Relaxed point defects in In3AsSe6 (P-1)

Each is one defect in a periodic cell, named by the atoms that it adds and removes. Nearby atoms may have rearranged, and its site needn't be the most stable one. Unless it was free, the lattice is the bulk crystal's, which may come from another functional.

Pd in place of one As atom (As5In18PdSe36, charge -1), loosely relaxed in r2SCAN+rVV10:
60
Lattice="12.1257 -0.289 0.0407 5.9252 11.011 0.1483 -4.7269 -4.3194 12.0358" pbc="T T T"
Se 7.012 10.085 1.249
Se 11.111 9.91 1.291
Se 14.993 9.923 1.279
In 11.768 1.176 1.407
In 3.699 1.322 1.356
In 7.714 1.255 1.505
Se 5.72 3.004 1.738
Se 1.671 3.123 1.651
Se 9.737 2.921 1.777
Se 9.422 6.552 1.8
Se 5.361 6.681 1.815
Se 13.472 6.526 1.896
As 9.497 8.912 2.928
As 5.47 9.034 2.932
As 13.524 8.883 3.052
In 7.386 6.149 3.425
In 11.414 6.064 3.459
In 3.354 6.326 3.502
Se 3.515 0.578 4.006
Se 11.65 0.402 4.069
Se 7.585 0.477 4.146
In 5.594 2.3 4.343
In 1.575 2.452 4.257
In 9.674 2.207 4.403
Se 6.992 8.383 4.681
Se 10.906 8.244 4.757
Se 15.123 8.282 4.791
Se 3.602 4.214 4.938
Se 11.713 4.028 4.997
Se 7.657 4.096 4.954
Se 5.59 2.169 7.189
Se 1.555 2.332 7.222
Se 9.677 2.102 7.289
Se 6.554 -2.013 7.376
Se -1.487 -1.895 7.7
Se 1.979 -1.862 7.73
In 7.611 3.994 7.854
In 11.66 3.957 7.906
In 3.573 4.085 7.866
Se 5.632 5.759 8.037
Se 9.659 5.792 8.048
Se 1.645 5.985 8.079
In 6.09 0.152 8.669
In 10.261 0.077 8.906
In 1.819 0.455 9.025
As 8.04 -2.633 9.173
As 3.842 -2.481 9.214
Pd 0.234 -2.574 9.366
Se 8.046 -0.305 10.349
Se 4.043 -0.195 10.327
Se 7.53 3.409 10.506
Se 3.426 3.46 10.511
Se 11.533 3.423 10.558
Se -0.058 0.326 10.71
In 5.469 5.129 10.725
In 9.521 5.134 10.702
In 1.457 5.325 10.729
Se -1.577 -3.449 10.838
Se 2.206 -3.414 10.839
Se 6.287 -3.589 10.903

Pd in place of one As atom (As5In18PdSe36, charge +1), loosely relaxed in r2SCAN+rVV10:
60
Lattice="12.1257 -0.289 0.0407 5.9252 11.011 0.1483 -4.7269 -4.3194 12.0358" pbc="T T T"
Se 7.04 10.178 1.22
In 3.706 1.463 1.295
Se 11.19 9.995 1.328
Se 15.046 9.959 1.324
In 11.793 1.295 1.355
In 7.71 1.361 1.405
Se 5.719 3.154 1.593
Se 1.686 3.264 1.568
Se 9.741 3.029 1.656
Se 9.46 6.643 1.859
Se 5.352 6.757 1.936
Se 13.533 6.627 2.05
As 9.497 9.009 2.942
As 5.499 9.167 2.951
As 13.508 9.017 3.062
In 7.417 6.271 3.484
In 11.435 6.175 3.555
In 3.401 6.509 3.704
Se 3.556 0.769 3.935
Se 11.645 0.539 3.985
Se 7.553 0.667 4.051
In 5.61 2.544 4.214
In 1.578 2.596 4.17
In 9.661 2.373 4.278
Se 7.085 8.579 4.642
Se 10.916 8.399 4.779
Se 15.141 8.512 4.897
Se 11.712 4.089 5.027
Se 7.673 4.23 5.017
Se 3.616 4.321 5.04
Se 9.704 2.057 7.214
Se 1.622 2.275 7.187
Se 5.648 2.313 7.245
Se -1.593 -2.127 7.375
Se 6.362 -2.004 7.437
Se 1.978 -2.152 7.657
In 11.746 3.775 7.997
In 7.752 3.905 8.014
In 3.619 4.074 7.964
Se 1.654 5.875 8.19
Se 9.794 5.647 8.255
Se 5.811 5.821 8.352
In 9.991 -0.152 8.533
In 5.943 0.209 8.72
In 1.835 0.255 8.739
Pd 0.022 -2.776 9.202
As 7.813 -2.686 9.228
As 3.799 -2.625 9.257
Se -0.188 -0.478 10.205
Se 3.889 -0.258 10.31
Se 7.99 -0.329 10.28
Se 11.648 3.125 10.62
Se 7.606 3.209 10.622
Se 3.502 3.358 10.557
Se -1.693 -3.578 10.833
In 1.478 5.173 10.811
Se 6.205 -3.663 10.902
Se 2.171 -3.582 10.871
In 9.61 4.893 10.873
In 5.551 4.951 10.935

Pd in place of one As atom (As5In18PdSe36, charge -3), loosely relaxed in r2SCAN+rVV10:
60
Lattice="12.1257 -0.289 0.0407 5.9252 11.011 0.1483 -4.7269 -4.3194 12.0358" pbc="T T T"
Se 11.069 9.92 1.313
Se 15.077 9.756 1.408
Se 6.948 9.958 1.385
In 11.674 0.98 1.5
In 7.706 1.097 1.513
In 3.598 1.214 1.457
Se 9.359 6.488 1.719
Se 5.674 2.852 1.835
Se 13.406 6.401 1.76
Se 5.332 6.604 1.797
Se 9.719 2.772 1.908
Se 1.542 2.965 1.888
As 13.51 8.705 3.022
As 9.436 8.834 2.994
As 5.452 8.899 3.027
In 11.357 5.912 3.345
In 7.371 6.004 3.368
In 3.271 6.111 3.372
Se 3.504 0.404 4.122
Se 7.565 0.323 4.197
Se -0.511 0.504 4.209
In 5.597 2.133 4.435
In 9.672 2.043 4.532
In 1.53 2.259 4.468
Se 10.905 8.058 4.727
Se 7.072 8.21 4.705
Se 14.951 7.953 4.798
Se 7.704 3.994 4.919
Se 3.594 4.078 4.886
Se 11.7 3.967 4.983
Se 5.668 2.332 7.24
Se 1.641 2.434 7.296
Se 5.743 6.037 7.335
Se 6.372 -1.782 7.409
Se 9.739 2.182 7.356
Se 2.342 -1.659 7.536
Se -1.904 -1.794 7.635
In 7.716 4.304 7.773
In 3.719 4.352 7.782
In 11.768 4.082 7.861
Se 9.827 5.978 7.935
Se 13.844 5.868 7.97
In 6.049 0.357 8.804
As 8.05 -2.443 9.044
In 10.277 0.144 8.974
In 1.819 0.41 8.975
As 3.902 -2.334 9.213
Pd 5.109 7.364 9.254
Se 8.046 -0.205 10.394
Se 4.021 -0.076 10.433
Se 7.723 3.648 10.358
Se 3.605 3.687 10.392
Se 11.759 3.619 10.491
Se -0.017 0.312 10.702
In 5.707 5.358 10.73
In 9.813 5.406 10.664
In 1.745 5.646 10.655
Se 2.32 -3.412 10.913
Se 6.206 -3.611 10.972
Se -2.164 -3.188 11.066

Pd in place of one As atom (As5In18PdSe36, charge -2, atomic moments summing to 0.7 μB), loosely relaxed in r2SCAN+rVV10:
60
Lattice="12.1257 -0.289 0.0407 5.9252 11.011 0.1483 -4.7269 -4.3194 12.0358" pbc="T T T"
Se 6.958 9.954 1.322
Se 15.061 9.777 1.377
Se 11.099 9.927 1.364
In 11.719 1.009 1.49
In 7.725 1.116 1.499
In 3.676 1.271 1.533
Se 9.374 6.511 1.738
Se 13.416 6.411 1.777
Se 5.344 6.601 1.784
Se 9.738 2.779 1.897
Se 5.729 2.9 1.857
Se 1.59 2.997 1.855
As 13.519 8.72 3.017
As 9.434 8.843 3.015
As 5.457 8.909 2.987
In 11.369 5.94 3.372
In 7.373 6.024 3.37
In 3.289 6.138 3.381
Se 3.532 0.436 4.144
Se 7.583 0.346 4.188
Se -0.501 0.517 4.177
In 9.681 2.048 4.524
In 5.634 2.169 4.462
In 1.533 2.273 4.453
Se 10.908 8.089 4.749
Se 7.056 8.237 4.686
Se 15.002 8.008 4.78
Se 7.713 4.028 4.937
Se 3.597 4.094 4.891
Se 11.702 3.965 4.978
Se 9.698 2.134 7.346
Se 5.657 2.349 7.262
Se 1.627 2.42 7.293
Se 6.418 -1.813 7.414
Se 5.689 6.08 7.351
Se 2.32 -1.708 7.531
Se -1.853 -1.849 7.592
In 11.706 4.015 7.836
In 7.665 4.321 7.755
In 3.675 4.358 7.76
Se 9.801 5.943 7.946
Se 13.776 5.832 8.008
In 6.088 0.344 8.798
In 10.297 0.107 8.941
In 1.82 0.386 8.948
As 8.058 -2.493 9.043
As 3.887 -2.333 9.21
Pd 5.223 7.472 9.288
Se 7.619 3.676 10.347
Se 8.08 -0.24 10.39
Se 4.031 -0.076 10.403
Se 3.583 3.713 10.382
Se 11.62 3.528 10.48
Se -0.013 0.276 10.687
In 9.728 5.39 10.66
In 1.556 5.49 10.658
In 5.631 5.357 10.846
Se 2.289 -3.398 10.889
Se 6.244 -3.628 10.965
Se -2.003 -3.276 11.122

Pd in place of one As atom (As5In18PdSe36, atomic moments summing to 0.8 μB), loosely relaxed in r2SCAN+rVV10:
60
Lattice="12.1257 -0.289 0.0407 5.9252 11.011 0.1483 -4.7269 -4.3194 12.0358" pbc="T T T"
Se 7.03 10.104 1.24
Se 15.022 9.931 1.29
Se 11.132 9.957 1.316
In 11.792 1.208 1.395
In 3.7 1.365 1.353
In 7.705 1.288 1.462
Se 9.745 2.943 1.724
Se 5.715 3.049 1.71
Se 1.686 3.168 1.652
Se 9.436 6.589 1.808
Se 13.502 6.547 1.945
Se 5.356 6.688 1.854
As 9.487 8.939 2.946
As 5.484 9.064 2.926
As 13.513 8.914 3.044
In 7.4 6.176 3.434
In 11.421 6.092 3.479
In 3.372 6.388 3.58
Se 11.642 0.439 4.04
Se 3.543 0.645 4.007
Se 7.584 0.539 4.108
In 9.674 2.264 4.35
In 5.621 2.376 4.33
In 1.578 2.48 4.253
Se 7.022 8.435 4.657
Se 10.916 8.283 4.76
Se 15.115 8.367 4.813
Se 11.718 4.046 5.003
Se 7.683 4.151 4.989
Se 3.626 4.255 4.993
Se 1.608 2.346 7.202
Se 5.622 2.255 7.223
Se 9.694 2.105 7.256
Se 6.458 -1.989 7.418
Se -1.568 -1.999 7.587
Se 1.997 -1.951 7.688
In 11.719 3.891 7.928
In 7.679 3.989 7.925
In 3.635 4.163 7.885
Se 1.653 5.971 8.123
Se 9.751 5.74 8.189
Se 5.765 5.841 8.208
In 10.113 -0.002 8.73
In 6.027 0.196 8.709
In 1.878 0.417 8.878
As 7.931 -2.659 9.204
As 3.809 -2.527 9.25
Pd 0.119 -2.584 9.326
Se 8.021 -0.306 10.338
Se 3.987 -0.198 10.343
Se -0.09 -0.123 10.44
Se 3.484 3.44 10.495
Se 7.565 3.319 10.554
Se 11.623 3.256 10.56
Se -1.652 -3.49 10.841
In 9.582 4.988 10.797
In 5.522 5.07 10.838
In 1.481 5.263 10.761
Se 6.247 -3.642 10.909
Se 2.168 -3.472 10.856
